Relaxed structures: R-3m Bi(0001) on P4/nmm LaOF(101)

3 cells of Bi(0001) on 2 of LaOF(101), with [1-100] along [010]; the film is strained by +4.3% and +3.6% in the plane and −5.6% along its normal. The learned potential PET-MAD placed the film on the substrate, for up to three pairs of terminations. DFT then relaxed up to 6 Å on each side of the interface, with the rest of the substrate held and the rest of the film rigid, and the same atoms of each slab alone.

The strained slab of R-3m Bi(0001) alone (Bi18), relaxed in r2SCAN+rVV10:
18
Lattice="-8.1174 0 0 -4.0587 -7.0767 0 0 0 23.04" pbc="T T F"
Bi -7.93 -4.778 6.833
Bi -3.871 -2.419 6.833
Bi -7.93 -0.06 6.833
Bi -10.644 -4.77 8.384
Bi -6.586 -2.411 8.384
Bi -2.527 -0.052 8.384
Bi -5.264 -4.733 10.73
Bi -9.322 -2.374 10.731
Bi -5.264 -0.015 10.731
Bi -7.977 -4.73 12.259
Bi -3.919 -2.371 12.259
Bi -7.977 -0.012 12.259
Bi -6.624 -7.067 14.727
Bi -10.682 -4.709 14.727
Bi -6.624 -2.35 14.727
Bi -9.333 -7.071 16.242
Bi -5.275 -4.712 16.242
Bi -9.333 -2.353 16.242
